Relaxed structures: Mg2CdPI2Cl

A uniaxial stress strained Mg2CdPI2Cl along [001]. Positive strain is tensile. Indices refer to the conventional cell of the ordered crystal (P4/mmm). The atoms and the rest of the lattice relaxed, so that the only stress is the imposed one.

Mg2CdPI2Cl (P4/mmm), -2% uniaxial strain along [001], relaxed in PBE (GPAW):
{"group": "P4/mmm", "cell": {"a": 5.704, "c": 5.733}, "sites": [["Cd", "1d", 0.5, 0.5, 0.5], ["Cl", "1a", 0, 0, 0], ["I", "2e", 0, 0.5, 0.5], ["Mg", "2f", 0, 0.5, 0], ["P", "1c", 0.5, 0.5, 0]]}

Mg2CdPI2Cl (P4/mmm), -1% uniaxial strain along [001], relaxed in PBE (GPAW):
{"group": "P4/mmm", "cell": {"a": 5.692, "c": 5.792}, "sites": [["Cd", "1d", 0.5, 0.5, 0.5], ["Cl", "1a", 0, 0, 0], ["I", "2e", 0, 0.5, 0.5], ["Mg", "2f", 0, 0.5, 0], ["P", "1c", 0.5, 0.5, 0]]}

Mg2CdPI2Cl (P4/mmm), +1% uniaxial strain along [001], relaxed in PBE (GPAW):
{"group": "P4/mmm", "cell": {"a": 5.67, "c": 5.909}, "sites": [["Cd", "1d", 0.5, 0.5, 0.5], ["Cl", "1a", 0, 0, 0], ["I", "2e", 0, 0.5, 0.5], ["Mg", "2f", 0, 0.5, 0], ["P", "1c", 0.5, 0.5, 0]]}

Mg2CdPI2Cl (P4/mmm), +2% uniaxial strain along [001], relaxed in PBE (GPAW):
{"group": "P4/mmm", "cell": {"a": 5.66, "c": 5.967}, "sites": [["Cd", "1d", 0.5, 0.5, 0.5], ["Cl", "1a", 0, 0, 0], ["I", "2e", 0, 0.5, 0.5], ["Mg", "2f", 0, 0.5, 0], ["P", "1c", 0.5, 0.5, 0]]}

Mg2CdPI2Cl (P4/mmm), +2% uniaxial strain along [001], other dimensions held, relaxed in PBE (GPAW):
{"group": "P4/mmm", "cell": {"a": 5.681, "c": 5.967}, "sites": [["Cd", "1d", 0.5, 0.5, 0.5], ["Cl", "1a", 0, 0, 0], ["I", "2e", 0, 0.5, 0.5], ["Mg", "2f", 0, 0.5, 0], ["P", "1c", 0.5, 0.5, 0]]}
